Relaxed crystal structures

RbKCO3 (C2/c), relaxed in r2SCAN:
{"group": "C2/c", "cell": {"a": 5.828, "b": 10.189, "c": 6.68, "beta": 97.47}, "sites": [["Rb", "4e", 0, 0.332, 0.25], ["K", "4a", 0, 0, 0], ["C", "4e", 0, 0.6654, 0.25], ["O", "4e", 0, 0.7924, 0.25], ["O", "8f", 0.179, 0.3978, 0.7054]]}
